Relaxed structures: I41/amd Sn(100) on P63/mmc V2GaC(10-10)

4 cells of Sn(100) on 2 of V2GaC(10-10), with [010] along [1-210]; the film is strained by +0.1% and −0.2% in the plane and −0.1% along its normal. The learned potential PET-MAD placed the film on the substrate, for up to three pairs of terminations. DFT then relaxed up to 6 Å on each side of the interface, with the rest of the substrate held and the rest of the film rigid, and the same atoms of each slab alone.

The interface (C20Ga20Sn32V40), relaxed in r2SCAN+rVV10:
112
Lattice="5.8241 0 0 0 12.7579 0 0 0 36" pbc="T T F"
Ga 0.003 9.562 6.512
Ga 2.915 9.562 6.512
V 1.462 7.502 7.32
V 4.374 7.502 7.32
V 1.461 11.629 7.32
V 4.373 11.629 7.32
C 0.003 0.096 7.832
C 2.916 0.096 7.832
C 0.004 6.276 7.833
C 2.916 6.276 7.833
V 1.46 1.083 8.768
V 4.372 1.083 8.768
V 1.459 5.29 8.769
V 4.372 5.29 8.769
Ga 1.458 9.568 8.878
Ga 4.37 9.568 8.878
Ga 0.005 3.188 9.463
Ga 2.917 3.188 9.463
V 0.001 7.467 9.613
V 2.913 7.467 9.613
V 0.003 11.669 9.614
V 2.915 11.669 9.614
C 1.458 0.045 10.45
C 4.37 0.045 10.45
C 1.457 6.334 10.449
C 4.369 6.334 10.449
V 0.001 1.126 11.292
V 2.913 1.126 11.292
V 0.001 5.253 11.29
V 2.913 5.253 11.29
Ga 0.001 9.567 11.279
Ga 2.913 9.567 11.279
Ga 1.457 3.189 12.075
Ga 4.369 3.189 12.075
V 1.456 7.469 12.1
V 4.368 7.469 12.1
V 1.458 11.668 12.099
V 4.37 11.668 12.099
C 0 0 12.938
C 2.912 0 12.938
C 0 6.379 12.938
C 2.912 6.379 12.938
V 1.456 1.101 13.785
V 4.368 1.101 13.785
V 1.456 5.278 13.785
V 4.368 5.278 13.785
Ga 1.456 9.568 13.832
Ga 4.368 9.568 13.832
Ga 0 3.186 14.538
Ga 2.912 3.193 14.537
V 0 7.476 14.618
V 2.912 7.476 14.623
V 0 11.66 14.623
V 2.912 11.661 14.617
C 1.456 0.006 15.466
C 4.368 0.006 15.466
C 1.456 6.373 15.467
C 4.367 6.373 15.467
V 0 1.121 16.296
V 2.912 1.127 16.29
V 0 5.252 16.289
V 2.912 5.259 16.295
Ga 0 9.566 16.409
Ga 2.912 9.569 16.411
Ga 1.457 3.189 17.047
Ga 4.366 3.19 17.047
V 1.451 7.45 17.14
V 4.372 7.45 17.14
V 1.461 11.686 17.137
V 4.363 11.686 17.137
C 0 0.025 17.972
C 2.912 0.021 17.953
C 0 6.354 17.952
C 2.912 6.35 17.972
V 1.456 1.036 18.899
V 4.367 1.036 18.898
V 1.454 5.338 18.899
V 4.369 5.338 18.899
Ga 0 3.159 19.326
Ga 2.911 3.213 19.334
Sn 2.909 8.229 19.529
Sn 0 10.901 19.52
Sn 5.821 7.734 19.839
Sn 2.912 11.405 19.851
Sn 5.822 0.828 21.305
Sn 2.912 5.546 21.301
Sn 2.91 1.437 21.479
Sn 0 4.931 21.47
Sn 5.822 9.245 22.543
Sn 2.909 9.847 22.541
Sn 5.819 2.782 23.629
Sn 2.907 3.604 23.646
Sn 2.91 7.085 23.749
Sn 5.822 12.004 23.724
Sn 5.822 6.583 23.952
Sn 2.91 12.525 23.963
Sn 2.912 1.306 26.647
Sn 0 1.868 26.649
Sn 2.912 4.495 26.647
Sn 0 5.058 26.649
Sn 2.912 7.685 26.647
Sn 0 8.248 26.649
Sn 2.912 10.874 26.647
Sn 0 11.437 26.649
Sn 2.906 0.42 29.507
Sn 5.819 2.922 29.46
Sn 2.906 3.61 29.507
Sn 5.819 6.111 29.46
Sn 2.906 6.799 29.507
Sn 5.819 9.301 29.46
Sn 2.906 9.989 29.507
Sn 5.819 12.49 29.46

The strained slab of I41/amd Sn(100) alone (Sn32), relaxed in r2SCAN+rVV10:
32
Lattice="5.8241 0 0 0 12.7579 0 0 0 21.6" pbc="T T F"
Sn 5.818 1.491 6.491
Sn 2.906 1.621 6.54
Sn 5.817 4.682 6.488
Sn 2.905 4.811 6.54
Sn 5.816 7.866 6.495
Sn 2.904 8.004 6.532
Sn 5.817 11.062 6.501
Sn 2.905 11.186 6.528
Sn 5.821 2.966 9.22
Sn 5.82 6.155 9.225
Sn 5.819 9.344 9.228
Sn 5.82 12.538 9.23
Sn 2.908 0.213 9.273
Sn 2.909 3.404 9.277
Sn 2.907 6.594 9.27
Sn 2.907 9.786 9.266
Sn 2.907 1.301 12.191
Sn 5.819 1.863 12.193
Sn 2.907 4.49 12.191
Sn 5.819 5.053 12.193
Sn 2.907 7.68 12.191
Sn 5.819 8.242 12.193
Sn 2.907 10.869 12.191
Sn 5.819 11.432 12.193
Sn 5.814 2.917 15.004
Sn 5.814 6.106 15.004
Sn 5.814 9.296 15.004
Sn 5.814 12.485 15.004
Sn 2.9 0.415 15.052
Sn 2.9 3.605 15.052
Sn 2.9 6.794 15.052
Sn 2.9 9.984 15.052
